Relaxed point defects in ZnGeGa2N4 (Pmn21)

Each is one defect in a periodic cell, named by the atoms that it adds and removes. Nearby atoms may have rearranged, and its site needn't be the most stable one. Unless it was free, the lattice is the bulk crystal's, which may come from another functional.

Zn in place of one N atom (Ga16Ge8N31Zn9, charge +5), loosely relaxed in r2SCAN:
64
Lattice="6.3952 5.4794 -5.1858 6.3952 -5.4794 -5.1858 -6.3952 5.4794 -5.1858" pbc="T T T"
N 6.379 4.569 -13.515
Ga 4.748 3.587 -12.92
Ga 8.005 3.632 -12.934
Ga 1.772 1.688 -11.165
N 6.407 0.989 -11.101
N 3.332 0.77 -10.987
N 4.677 3.635 -10.996
N 8.075 3.638 -11.012
N 1.687 9.152 -11.005
N 9.552 0.809 -10.92
N 1.621 3.608 -10.929
N 3.189 6.299 -10.917
Ga 4.825 1.816 -10.364
Ga 7.983 1.82 -10.374
Ga 1.613 7.341 -10.361
Zn 0.009 10.051 -10.37
Ge 3.191 4.521 -10.334
Zn 6.393 4.486 -10.315
Zn 0.362 2.845 -9.465
N 3.172 -0.991 -8.481
N -1.171 1.942 -8.517
N 3.194 4.448 -8.467
N -1.495 7.303 -8.453
N 9.584 -1.003 -8.431
N 7.924 1.849 -8.442
N 4.873 1.853 -8.433
N 1.53 7.305 -8.429
N 6.355 -0.808 -8.302
N 0.009 4.628 -8.345
N 6.383 4.601 -8.321
Ga 4.788 -1.827 -7.776
Ga 7.922 -1.763 -7.824
Ge 6.405 0.996 -7.807
Ga 7.988 3.661 -7.754
Zn 3.191 6.412 -7.776
Ge 0.01 6.477 -7.776
Zn 3.455 0.76 -7.668
Zn 9.438 0.843 -7.712
Ga -1.623 3.7 -7.681
Ga 4.801 3.653 -7.736
Ge -0.252 0.687 -7.563
Ga 1.654 4.081 -7.511
N 6.394 -4.483 -5.921
N 6.398 1.145 -5.948
N 4.718 -1.849 -5.815
N -0.003 0.971 -5.804
N -1.685 3.615 -5.785
N 4.698 3.685 -5.805
N 3.196 0.834 -5.715
N 1.671 3.643 -5.709
Zn 6.251 -0.639 -5.355
Ga 4.712 -3.724 -5.297
Ge 3.178 -0.977 -5.171
Ga 4.788 1.88 -5.192
Ge -3.2 4.512 -5.164
Ga -1.645 1.816 -5.139
Ga 1.627 1.796 -5.128
Ge 3.22 4.54 -5.108
Zn -0.053 4.602 -5.139
N 3.208 -1.071 -3.314
N -1.542 1.831 -3.221
N 1.517 1.811 -3.116
Zn 3.319 0.801 -2.711
Ge -0.072 0.886 -2.637

Zn in place of one N atom (Ga16Ge8N31Zn9, charge -1), loosely relaxed in r2SCAN:
64
Lattice="6.3952 5.4794 -5.1858 6.3952 -5.4794 -5.1858 -6.3952 5.4794 -5.1858" pbc="T T T"
N 6.256 4.461 -13.51
Ga 7.937 3.683 -12.98
Zn 3.201 6.384 -12.957
Ga 4.708 3.567 -12.921
N 6.395 1.048 -11.093
N 1.674 3.704 -11.14
N 4.655 3.624 -10.988
N 8.08 3.652 -11.034
N 1.672 9.139 -11.005
N 9.615 0.88 -10.911
N 3.149 6.339 -10.942
Ga 1.66 1.793 -10.623
Ga 4.757 1.801 -10.384
Ga 8.007 1.827 -10.378
Zn 6.364 4.512 -10.351
Zn 0.032 4.567 -10.361
Ge 3.155 4.554 -10.369
Ga 1.585 7.313 -10.357
Zn -0.013 10.101 -10.355
N 3.179 -0.991 -8.513
N 9.594 -0.994 -8.471
N 3.28 4.656 -8.502
N -1.521 1.8 -8.416
Zn 1.685 1.775 -8.434
N 4.935 1.849 -8.439
N 7.929 1.835 -8.432
N -1.545 7.263 -8.447
N 1.496 7.328 -8.421
N 6.351 -0.808 -8.342
N 6.406 4.602 -8.339
N 0.028 4.658 -8.319
Ga 7.96 -1.805 -7.874
Ga 4.806 -1.823 -7.766
Ge 6.444 0.957 -7.769
Ga -1.549 3.628 -7.775
Ga 4.778 3.689 -7.788
Ga 7.993 3.656 -7.762
Ge -0.017 6.437 -7.776
Ge -0.073 0.758 -7.686
Zn 3.2 6.481 -7.748
Zn 3.566 0.734 -7.612
Ga 1.717 3.836 -7.641
N 6.367 -4.492 -6.021
N 6.383 1.024 -5.902
N -3.101 6.259 -5.934
N 4.719 -1.819 -5.825
N -0.117 0.926 -5.782
N -1.692 3.636 -5.833
N 4.684 3.66 -5.845
N 3.197 0.832 -5.695
N 1.658 3.773 -5.687
Ga 1.532 1.85 -5.313
Ga 4.847 -3.66 -5.177
Ge 3.191 -0.971 -5.168
Ga -1.669 1.82 -5.171
Ga 4.793 1.853 -5.176
Ge -3.2 4.558 -5.223
Zn -0.06 4.631 -5.181
Ge 3.218 4.587 -5.136
N 3.211 -1.075 -3.317
N 1.486 1.831 -3.316
N -1.534 1.882 -3.252
Ge -0.032 0.932 -2.682
Zn 3.165 0.853 -2.73

Zn in place of one N atom (Ga16Ge8N31Zn9, charge -3), loosely relaxed in r2SCAN:
64
Lattice="6.3952 5.4794 -5.1858 6.3952 -5.4794 -5.1858 -6.3952 5.4794 -5.1858" pbc="T T T"
N 6.269 4.513 -13.513
Ga 7.964 3.754 -12.976
Ga 4.72 3.632 -12.908
Zn 3.16 6.368 -12.93
N 1.684 3.705 -11.167
N 6.382 1.068 -11.072
N 4.654 3.626 -10.971
N 8.099 3.661 -11.023
N 1.677 9.135 -11.004
N 9.61 0.881 -10.929
N 3.156 6.342 -10.917
Ga 1.637 1.818 -10.512
Ga 8.006 1.834 -10.373
Ge 3.147 4.548 -10.356
Zn 6.373 4.526 -10.354
Zn 0.044 4.559 -10.355
Zn -0.008 10.101 -10.354
Ga 4.723 1.793 -10.339
Ga 1.598 7.323 -10.328
N 3.258 -1.146 -8.54
N 9.591 -0.984 -8.488
N 3.241 4.648 -8.494
N -1.64 1.795 -8.427
N 4.993 1.826 -8.423
N 7.932 1.822 -8.432
N -1.566 7.346 -8.424
N 1.48 7.364 -8.395
N 6.374 -0.827 -8.335
Zn 1.743 1.792 -8.33
N 6.388 4.574 -8.332
N -0.081 4.781 -8.341
Ga 7.979 -1.847 -7.904
Ga 4.841 -1.86 -7.759
Ge -0.083 0.871 -7.759
Ge 6.453 0.941 -7.758
Ga -1.553 3.619 -7.786
Ga 4.729 3.643 -7.791
Ga 7.979 3.635 -7.758
Ge -0.056 6.514 -7.754
Zn 3.195 6.483 -7.762
Zn 3.46 0.715 -7.656
Ga 1.55 3.856 -7.715
N 6.387 -4.496 -6.021
N 6.416 1.025 -5.889
N -3.121 6.255 -5.933
N 4.742 -1.853 -5.821
N -0.116 0.913 -5.82
N -1.675 3.629 -5.846
N 4.687 3.661 -5.843
N 1.65 3.793 -5.713
N 3.309 0.782 -5.615
Ga 1.602 1.816 -5.499
Ga 4.849 -3.681 -5.173
Ga -1.636 1.815 -5.168
Ga 4.822 1.849 -5.162
Ge -3.183 4.547 -5.214
Zn -0.056 4.632 -5.177
Ge 3.207 4.586 -5.16
Ge 3.23 -0.987 -5.141
N 1.499 1.811 -3.385
N 3.191 -1.089 -3.291
N -1.501 1.838 -3.247
Ge 0.008 0.909 -2.692
Zn 3.167 0.86 -2.741

Zn in place of one N atom (Ga16Ge8N31Zn9, charge +2, atomic moments summing to 0.7 μB), loosely relaxed in r2SCAN:
64
Lattice="6.3952 5.4794 -5.1858 6.3952 -5.4794 -5.1858 -6.3952 5.4794 -5.1858" pbc="T T T"
N 6.393 4.634 -13.509
Ga 4.79 3.72 -12.933
Ga 7.996 3.72 -12.934
N 6.393 1.032 -11.067
N 1.698 3.634 -11.012
N 4.697 3.68 -10.996
N 8.09 3.68 -10.997
N 1.689 9.154 -11.015
N 3.203 0.859 -10.923
N 9.583 0.858 -10.923
N 3.178 6.33 -10.902
Ga 1.604 1.798 -10.363
Ga 4.776 1.85 -10.374
Ga 8.011 1.85 -10.374
Zn 6.394 4.585 -10.362
Ga 1.608 7.34 -10.35
Zn -0.002 10.065 -10.354
Ge 3.19 4.554 -10.348
Zn -0.002 4.478 -8.821
N 3.198 -0.987 -8.491
N 9.588 -0.988 -8.49
N 3.18 4.478 -8.47
N -1.547 1.726 -8.416
N 1.543 1.726 -8.416
N 4.862 1.87 -8.434
N 7.925 1.869 -8.434
N -1.55 7.399 -8.411
N 1.547 7.399 -8.412
N 6.393 4.654 -8.333
N 6.393 -0.828 -8.249
Ga 4.746 -1.864 -7.831
Ga 8.04 -1.865 -7.831
Ge 6.393 1.032 -7.831
Ga 4.823 3.688 -7.761
Ga 7.964 3.688 -7.761
Zn -3.171 6.391 -7.758
Zn 3.168 6.391 -7.758
Ge -0.001 6.59 -7.762
Ge -0.002 0.911 -7.748
Zn 3.257 0.865 -7.745
Zn 9.53 0.865 -7.746
Ga -1.823 3.433 -7.643
Ga 1.819 3.432 -7.643
Zn 6.393 -0.872 -5.955
N 6.393 -4.464 -5.88
N -0.002 1.017 -5.888
N 6.393 1.092 -5.932
N 4.693 -1.846 -5.827
N -1.696 3.638 -5.765
N 1.693 3.637 -5.766
N 4.703 3.675 -5.828
N 3.213 0.851 -5.716
Ga 4.787 -3.682 -5.178
Ge 3.201 -0.925 -5.162
Ga 4.783 1.861 -5.164
Ge -3.218 4.572 -5.166
Zn -0.001 4.595 -5.19
Ge 3.214 4.571 -5.165
Ga -1.604 1.78 -5.144
Ga 1.6 1.78 -5.144
N 3.211 -1.002 -3.284
N -1.518 1.8 -3.217
N 1.514 1.8 -3.217
Ge -0.002 0.94 -2.558

Zn in place of one N atom (Ga16Ge8N31Zn9, charge +4, atomic moments summing to 0.6 μB), relaxed in r2SCAN:
64
Lattice="6.3952 5.4794 -5.1858 6.3952 -5.4794 -5.1858 -6.3952 5.4794 -5.1858" pbc="T T T"
N 6.389 4.603 -13.508
Ga 4.775 3.632 -12.923
Ga 7.989 3.633 -12.949
Ga 1.763 1.706 -11.152
N 6.404 0.989 -11.102
N 3.323 0.773 -10.99
N 4.675 3.635 -10.996
N 8.064 3.636 -11.019
N 1.678 9.146 -11.015
N 9.557 0.817 -10.928
N 1.62 3.618 -10.935
N 3.184 6.3 -10.928
Ga 4.825 1.817 -10.364
Ga 7.982 1.817 -10.37
Ga 1.606 7.322 -10.375
Zn 0.006 10.056 -10.358
Ge 3.186 4.53 -10.342
Zn 6.385 4.517 -10.346
Zn 0.48 2.69 -9.282
N 3.166 -0.988 -8.488
N -1.395 1.875 -8.468
N 3.197 4.462 -8.469
N 9.594 -0.993 -8.436
N 4.874 1.846 -8.426
N 7.921 1.843 -8.432
N -1.48 7.317 -8.448
N 1.524 7.299 -8.437
N 6.357 -0.813 -8.312
N 0.003 4.594 -8.336
N 6.378 4.617 -8.332
Ga 4.781 -1.818 -7.783
Ga 7.939 -1.742 -7.817
Zn 9.55 0.902 -7.756
Ge 6.406 0.979 -7.789
Ga 7.978 3.664 -7.767
Zn 3.186 6.411 -7.775
Ge 0.014 6.454 -7.779
Zn 3.386 0.794 -7.693
Ga -1.651 3.684 -7.702
Ga 4.804 3.655 -7.744
Ge -0.08 0.81 -7.64
Ga 1.67 3.967 -7.523
N 6.381 -4.471 -5.907
N 6.393 1.077 -5.926
N 4.691 -1.836 -5.834
N 0.004 0.987 -5.819
N -1.692 3.621 -5.796
N 4.704 3.676 -5.81
N 3.186 0.847 -5.718
N 1.678 3.649 -5.693
Ga 4.705 -3.686 -5.266
Zn 6.281 -0.743 -5.297
Ge 3.166 -0.964 -5.186
Ga -1.641 1.808 -5.167
Ga 4.796 1.862 -5.193
Ge -3.207 4.51 -5.171
Ga 1.616 1.802 -5.11
Ge 3.228 4.549 -5.111
Zn -0.052 4.6 -5.148
N 3.19 -1.044 -3.324
N -1.547 1.839 -3.237
N 1.513 1.824 -3.101
Zn 3.321 0.825 -2.708
Ge -0.081 0.903 -2.63

Zn in place of one N atom (Ga16Ge8N31Zn9, charge -2, atomic moments summing to 0.7 μB), loosely relaxed in r2SCAN:
64
Lattice="6.3952 5.4794 -5.1858 6.3952 -5.4794 -5.1858 -6.3952 5.4794 -5.1858" pbc="T T T"
N 6.266 4.486 -13.511
Ga 7.951 3.71 -12.98
Ga 4.716 3.598 -12.916
Zn 3.186 6.379 -12.943
N 1.679 3.707 -11.154
N 6.388 1.058 -11.085
N 4.654 3.625 -10.98
N 8.087 3.655 -11.03
N 1.674 9.134 -11.006
N 9.613 0.883 -10.92
N 3.152 6.341 -10.929
Ga 1.646 1.809 -10.559
Ga 4.742 1.798 -10.362
Ga 8.006 1.83 -10.375
Zn 6.367 4.519 -10.351
Zn 0.037 4.564 -10.359
Ge 3.15 4.551 -10.363
Zn -0.01 10.1 -10.355
Ga 1.589 7.316 -10.344
N 3.224 -1.085 -8.527
N 9.597 -0.986 -8.479
N 3.261 4.654 -8.499
N -1.572 1.797 -8.42
Zn 1.725 1.791 -8.375
N 4.967 1.839 -8.431
N 7.933 1.826 -8.431
N -1.56 7.303 -8.439
N 1.486 7.341 -8.409
N 6.363 -0.819 -8.339
N 6.398 4.588 -8.334
N -0.03 4.722 -8.332
Ga 7.973 -1.823 -7.888
Ga 4.825 -1.844 -7.761
Ge 6.447 0.948 -7.764
Ga -1.552 3.625 -7.783
Ga 7.987 3.644 -7.762
Ga 4.754 3.667 -7.789
Ge -0.041 6.475 -7.767
Zn 3.199 6.483 -7.756
Zn 3.511 0.715 -7.654
Ge -0.066 0.813 -7.722
Ga 1.63 3.852 -7.68
N 6.377 -4.493 -6.019
N 6.396 1.024 -5.896
N -3.114 6.256 -5.925
N 4.728 -1.832 -5.822
N -0.116 0.918 -5.8
N -1.683 3.631 -5.842
N 4.685 3.662 -5.843
N 3.241 0.812 -5.669
N 1.655 3.786 -5.698
Ga 1.558 1.839 -5.385
Ga 4.848 -3.667 -5.174
Ge 3.205 -0.973 -5.16
Ga -1.652 1.816 -5.169
Ga 4.8 1.849 -5.174
Ge -3.191 4.547 -5.218
Zn -0.06 4.633 -5.179
Ge 3.214 4.589 -5.148
N 3.2 -1.078 -3.308
N 1.494 1.822 -3.346
N -1.515 1.858 -3.249
Ge -0.011 0.919 -2.684
Zn 3.165 0.857 -2.726

Zn in place of one Ga atom (Ga15Ge8N32Zn9, charge -1), relaxed in r2SCAN:
64
Lattice="6.3952 5.4794 -5.1858 6.3952 -5.4794 -5.1858 -6.3952 5.4794 -5.1858" pbc="T T T"
N 6.392 4.637 -13.517
Ga 4.799 3.662 -12.961
Ga 7.989 3.664 -12.971
N 6.404 1.016 -11.091
N 3.252 0.813 -10.954
N 4.705 3.649 -11.017
N 1.677 3.713 -11.037
N 8.083 3.652 -11.022
N 1.692 9.129 -11.017
N 9.582 0.849 -10.928
N 3.204 6.335 -10.928
Zn 1.605 1.818 -10.364
Ga 4.779 1.811 -10.377
Ga 7.997 1.825 -10.37
Ge 3.181 4.54 -10.38
Zn 0.008 4.576 -10.376
Zn 6.389 4.575 -10.374
Ga 1.606 7.302 -10.376
N 3.199 -1.014 -8.501
N 9.595 -1.008 -8.5
N 3.194 4.475 -8.499
N -1.512 1.828 -8.427
N 1.516 1.828 -8.356
N 4.884 1.831 -8.426
N 7.904 1.83 -8.424
N -1.51 7.314 -8.429
N 1.509 7.311 -8.429
N 6.39 -0.84 -8.34
N -0.003 4.641 -8.332
N 6.394 4.631 -8.341
Ga 4.8 -1.82 -7.779
Ga 7.99 -1.821 -7.763
Ge 0.011 0.949 -7.771
Zn 3.187 0.903 -7.789
Ge 6.391 0.941 -7.777
Zn 9.595 0.9 -7.781
Ga 1.593 3.647 -7.781
Ga -1.594 3.655 -7.779
Ga 4.796 3.662 -7.782
Ga 7.986 3.662 -7.775
Zn -3.205 6.381 -7.77
Ge -0.002 6.422 -7.776
Zn 3.197 6.38 -7.783
N 6.344 -4.502 -5.921
N -0.007 0.998 -5.892
N 6.39 1.022 -5.905
N 4.705 -1.826 -5.833
N -1.676 3.636 -5.835
N 4.699 3.648 -5.835
N 1.684 3.658 -5.825
N 3.198 0.844 -5.735
Ga 4.802 -3.665 -5.193
Ge 3.198 -0.938 -5.184
Ga -1.601 1.817 -5.183
Ga 1.596 1.822 -5.188
Ga 4.788 1.824 -5.186
Ge -3.184 4.549 -5.195
Ge 3.195 4.545 -5.184
Zn -0.002 4.584 -5.191
Zn 6.399 4.596 -5.191
N 3.196 -1.017 -3.314
N -1.516 1.833 -3.243
N 1.503 1.831 -3.243
Ge -0.007 0.939 -2.576

Zn in place of one Ge atom (Ga16Ge7N32Zn9, charge -2), relaxed in r2SCAN:
64
Lattice="6.3952 5.4794 -5.1858 6.3952 -5.4794 -5.1858 -6.3952 5.4794 -5.1858" pbc="T T T"
N 6.394 4.513 -13.564
Ga 4.829 3.659 -12.979
Ga 7.959 3.659 -12.979
Zn 3.233 6.392 -12.978
N 6.394 1.013 -11.094
N 4.698 3.637 -11.02
N 8.09 3.636 -11.02
N 1.686 3.672 -11.031
N 1.695 9.122 -11.032
N 3.197 0.837 -10.941
N 9.592 0.836 -10.942
N 3.199 6.33 -10.93
Ga 4.782 1.815 -10.374
Ga 8.007 1.815 -10.375
Ge 3.201 4.548 -10.373
Zn -0.001 4.579 -10.369
Zn 6.394 4.596 -10.388
Ga 1.61 7.3 -10.371
Ga 1.601 1.832 -10.342
Zn -0.001 10.068 -10.348
N 3.193 -1.016 -8.502
N 9.595 -1.017 -8.502
N -1.606 1.886 -8.465
N 1.604 1.886 -8.465
N 3.215 4.497 -8.502
N 4.891 1.826 -8.43
N 7.897 1.826 -8.431
N -1.524 7.279 -8.429
N 1.523 7.28 -8.429
N 6.394 -0.838 -8.34
N -0.001 4.635 -8.333
N 6.394 4.629 -8.317
Ga 4.792 -1.812 -7.78
Ga 7.996 -1.812 -7.78
Zn -0.001 0.924 -7.771
Zn 3.16 0.912 -7.792
Ge 6.395 0.944 -7.78
Ga -1.605 3.633 -7.797
Ga 1.603 3.634 -7.797
Ga 4.796 3.657 -7.786
Ga 7.992 3.657 -7.786
Ge -0.001 6.413 -7.785
Zn 3.205 6.382 -7.782
N 6.394 -4.462 -5.91
N 6.394 1.016 -5.907
N 4.707 -1.808 -5.845
N -0.001 0.991 -5.781
N 4.698 3.642 -5.846
N -1.687 3.656 -5.834
N 1.685 3.656 -5.835
N 3.195 0.85 -5.744
Ga 4.793 -3.647 -5.156
Ge 3.192 -0.932 -5.187
Ga -1.572 1.811 -5.188
Ga 1.571 1.812 -5.188
Ga 4.783 1.82 -5.185
Ge -3.198 4.538 -5.188
Ge 3.196 4.538 -5.188
Zn -0.001 4.574 -5.201
N 3.178 -0.982 -3.316
N -1.519 1.845 -3.221
N 1.517 1.845 -3.221
Ge -0.001 0.948 -2.594
Zn 3.188 0.903 -2.595

Zn in place of one Ge atom (Ga16Ge7N32Zn9, charge -1, atomic moments summing to 0.8 μB), relaxed in r2SCAN:
64
Lattice="6.3952 5.4794 -5.1858 6.3952 -5.4794 -5.1858 -6.3952 5.4794 -5.1858" pbc="T T T"
N 6.387 4.523 -13.566
Ga 4.827 3.645 -12.976
Ga 7.955 3.652 -12.976
Zn 3.243 6.381 -12.975
N 6.394 1.01 -11.093
N 4.701 3.636 -11.02
N 8.086 3.638 -11.021
N 1.687 3.674 -11.03
N 1.694 9.12 -11.03
N 3.192 0.839 -10.932
N 9.596 0.84 -10.932
N 3.206 6.332 -10.938
Ga 1.595 1.836 -10.374
Ga 4.783 1.815 -10.38
Ga 8.004 1.815 -10.381
Ge 3.205 4.549 -10.379
Zn 6.392 4.592 -10.388
Ga 1.611 7.299 -10.37
Zn -0.001 10.057 -10.353
N 3.185 -1.009 -8.497
N 9.6 -1.011 -8.498
N -1.569 1.897 -8.474
N 1.565 1.902 -8.472
N 3.216 4.49 -8.505
N 4.877 1.822 -8.428
N 7.911 1.821 -8.429
N -1.53 7.273 -8.429
N 1.526 7.279 -8.428
N 6.393 -0.842 -8.339
N 0.002 4.64 -8.336
N 6.395 4.625 -8.322
Ga 4.79 -1.812 -7.78
Ga 7.996 -1.813 -7.781
Zn 3.148 0.905 -7.788
Ge 6.394 0.934 -7.774
Ga -1.595 3.667 -7.781
Ga 1.603 3.668 -7.783
Ga 4.798 3.66 -7.782
Ga 7.99 3.658 -7.781
Ge 0 6.421 -7.784
Zn 3.206 6.38 -7.78
Zn 0.004 0.898 -7.748
N 6.395 -4.47 -5.911
N 6.394 1.017 -5.906
N 4.707 -1.806 -5.843
N 3.188 0.851 -5.751
N 0.001 0.992 -5.79
N 4.699 3.641 -5.845
N -1.689 3.656 -5.83
N 1.688 3.658 -5.831
Ga 4.799 -3.645 -5.193
Ge 3.188 -0.931 -5.193
Zn 6.395 -0.895 -5.187
Ga -1.573 1.816 -5.18
Ga 1.571 1.818 -5.18
Ga 4.782 1.819 -5.184
Ge -3.203 4.536 -5.184
Ge 3.201 4.537 -5.185
Zn -0.001 4.575 -5.196
N 3.183 -0.998 -3.319
N -1.518 1.843 -3.219
N 1.518 1.84 -3.219
Ge -0.001 0.942 -2.599
Zn 3.187 0.896 -2.593

Ga in place of one N atom (Ga17Ge8N31Zn8, charge +2), loosely relaxed in r2SCAN:
64
Lattice="6.3952 5.4794 -5.1858 6.3952 -5.4794 -5.1858 -6.3952 5.4794 -5.1858" pbc="T T T"
N 6.393 4.626 -13.508
Ga 4.776 3.74 -12.937
Ga 8.011 3.741 -12.938
N 6.393 1.046 -11.087
N 1.69 3.633 -11.004
N 4.689 3.69 -10.996
N 8.097 3.691 -10.996
N 1.694 9.166 -11.021
N 3.21 0.862 -10.93
N 9.576 0.862 -10.93
N 3.173 6.333 -10.898
Ga 1.607 1.787 -10.362
Ga 4.782 1.856 -10.384
Ga 8.005 1.856 -10.385
Zn 6.393 4.584 -10.368
Zn -0.002 10.065 -10.35
Ge 3.184 4.556 -10.347
Ga 1.61 7.357 -10.347
Ga 0.001 4.508 -8.682
N 3.224 -0.987 -8.497
N 9.562 -0.988 -8.497
N 3.159 4.476 -8.468
N -1.572 1.661 -8.421
N 1.566 1.661 -8.42
N 4.864 1.877 -8.44
N 7.923 1.877 -8.441
N -1.566 7.442 -8.416
N 1.564 7.443 -8.417
N 6.393 -0.825 -8.256
N 6.393 4.655 -8.339
Ga 4.762 -1.866 -7.83
Ga 8.024 -1.865 -7.828
Ge -0.003 0.895 -7.751
Ge 6.394 1.033 -7.834
Ga 4.823 3.691 -7.763
Ga 7.964 3.691 -7.764
Zn -3.157 6.4 -7.76
Zn 3.154 6.4 -7.761
Ge 0 6.637 -7.804
Zn 3.285 0.844 -7.739
Zn 9.5 0.844 -7.74
Ga -1.856 3.351 -7.65
Ga 1.857 3.349 -7.647
N 6.393 -4.466 -5.88
Zn 6.392 -0.854 -5.893
N -0.002 1.017 -5.891
N 6.393 1.106 -5.937
N 4.7 -1.847 -5.82
N -1.694 3.63 -5.781
N 1.69 3.629 -5.78
N 4.698 3.687 -5.834
N 3.218 0.854 -5.712
Ga 4.784 -3.693 -5.177
Ge 3.207 -0.923 -5.161
Ga 4.782 1.877 -5.161
Ge -3.207 4.576 -5.17
Zn -0.002 4.609 -5.215
Ge 3.203 4.577 -5.17
Ga -1.602 1.777 -5.14
Ga 1.598 1.776 -5.138
N 3.231 -1.003 -3.282
N -1.517 1.795 -3.215
N 1.513 1.796 -3.213
Ge -0.002 0.938 -2.555

Ga in place of one N atom (Ga17Ge8N31Zn8, charge +4), loosely relaxed in r2SCAN:
64
Lattice="6.3952 5.4794 -5.1858 6.3952 -5.4794 -5.1858 -6.3952 5.4794 -5.1858" pbc="T T T"
N 6.395 4.691 -13.547
Ga 4.827 3.686 -12.98
Ga 7.971 3.707 -12.951
N 6.402 1.011 -11.115
N 1.742 3.67 -11.063
N 1.825 9.125 -11.112
N 4.734 3.682 -11.048
N 8.085 3.666 -11.015
N 3.24 6.405 -10.983
N 3.21 0.887 -10.922
N 9.603 0.868 -10.921
Ga 8.011 1.836 -10.41
Ga 1.623 1.85 -10.383
Ga 4.796 1.861 -10.398
Ge 3.239 4.575 -10.417
Zn 6.394 4.613 -10.418
Ga 1.604 7.335 -10.37
N 9.616 -1.049 -8.551
Ga -0.988 4.062 -8.607
N 4.88 1.88 -8.46
N 7.926 1.9 -8.453
N 3.197 4.546 -8.541
N -1.529 7.331 -8.453
N 3.184 -0.963 -8.432
N 1.512 1.853 -8.441
N -1.422 2.047 -8.427
N 6.34 4.718 -8.386
N 1.507 7.333 -8.444
N 6.414 -0.807 -8.333
Ga 7.844 3.761 -7.859
Ga 8.011 -1.855 -7.841
Ga 4.81 -1.77 -7.781
Zn 9.408 0.702 -7.83
Zn 3.222 0.939 -7.763
Ge 0.014 0.985 -7.751
Ge 6.383 1.004 -7.831
Ga 4.797 3.698 -7.804
Zn -3.185 6.39 -7.756
Zn 3.187 6.424 -7.767
Ge -0.019 6.518 -7.782
Ga 1.784 3.58 -7.742
Ga -2.682 2.939 -7.183
N 6.42 -4.453 -5.878
N 0.012 1.04 -5.896
N 6.411 1.09 -5.95
N 1.699 3.671 -5.851
N 4.735 3.675 -5.868
N 4.756 -1.783 -5.743
N 3.207 0.866 -5.733
N -1.702 3.652 -5.735
Zn 6.508 -0.819 -5.622
Ga 4.795 -3.677 -5.219
Ge 3.173 -0.906 -5.21
Ga 1.615 1.827 -5.181
Ga 4.792 1.857 -5.211
Zn 0.011 4.59 -5.225
Ge 3.23 4.558 -5.228
Zn 6.412 4.599 -5.204
Ge -3.178 4.638 -5.095
Ga -1.52 1.812 -5.048
N 3.319 -1.034 -3.295
N 1.524 1.811 -3.245
N -1.513 1.871 -3.151
Ge 0.007 0.986 -2.555

Ga in place of one N atom (Ga17Ge8N31Zn8, charge +6), loosely relaxed in r2SCAN:
64
Lattice="6.3952 5.4794 -5.1858 6.3952 -5.4794 -5.1858 -6.3952 5.4794 -5.1858" pbc="T T T"
N 6.389 4.571 -13.503
Ga 4.755 3.589 -12.916
Ga 8.014 3.631 -12.928
Ga 1.829 1.683 -11.223
N 6.401 0.968 -11.116
N 3.361 0.754 -10.993
N 9.478 0.763 -10.95
N 4.676 3.636 -10.994
N 8.101 3.635 -11.006
N 1.695 9.181 -10.992
N 1.604 3.596 -10.917
N 3.19 6.296 -10.909
Ga 4.83 1.816 -10.37
Ga 7.956 1.82 -10.379
Ga 1.631 7.372 -10.361
Ge 3.192 4.519 -10.322
Zn 6.402 4.483 -10.3
Zn 0.019 10.067 -10.348
Ga 0.136 2.89 -9.72
N 3.19 -0.997 -8.458
N -1.136 1.948 -8.537
N 7.93 1.862 -8.45
N 3.187 4.436 -8.465
N -1.482 7.305 -8.46
N 9.585 -1.004 -8.431
N 4.869 1.866 -8.442
N 0.016 4.571 -8.389
N 1.53 7.306 -8.435
N 6.354 -0.796 -8.288
N 6.388 4.617 -8.292
Zn -3.037 6.262 -7.904
Ga 4.804 -1.832 -7.761
Ga 7.921 -1.75 -7.831
Ge 6.403 1.021 -7.828
Zn 3.173 6.394 -7.801
Ge 0.019 6.469 -7.79
Zn 3.467 0.762 -7.663
Zn 9.413 0.834 -7.697
Ga -1.625 3.683 -7.653
Ga 4.801 3.661 -7.733
Ga 7.993 3.668 -7.739
Ge -0.234 0.684 -7.55
Ga 1.65 4.022 -7.529
N 6.404 1.24 -5.979
N 6.402 -4.408 -5.859
N 4.781 -1.891 -5.757
N -0.001 0.96 -5.791
N -1.677 3.601 -5.768
N 4.701 3.719 -5.802
N 3.219 0.823 -5.703
N 1.657 3.603 -5.716
Zn 6.257 -0.49 -5.368
Ga 4.604 -3.821 -5.302
Ga 4.785 1.918 -5.193
Ge 3.197 -0.984 -5.148
Ga -1.638 1.805 -5.122
Ga 1.634 1.766 -5.113
Ge -3.182 4.513 -5.144
Ge 3.191 4.508 -5.109
Zn -0.048 4.589 -5.132
N 3.22 -1.083 -3.3
N -1.546 1.827 -3.197
N 1.526 1.812 -3.079
Ge -0.073 0.9 -2.613
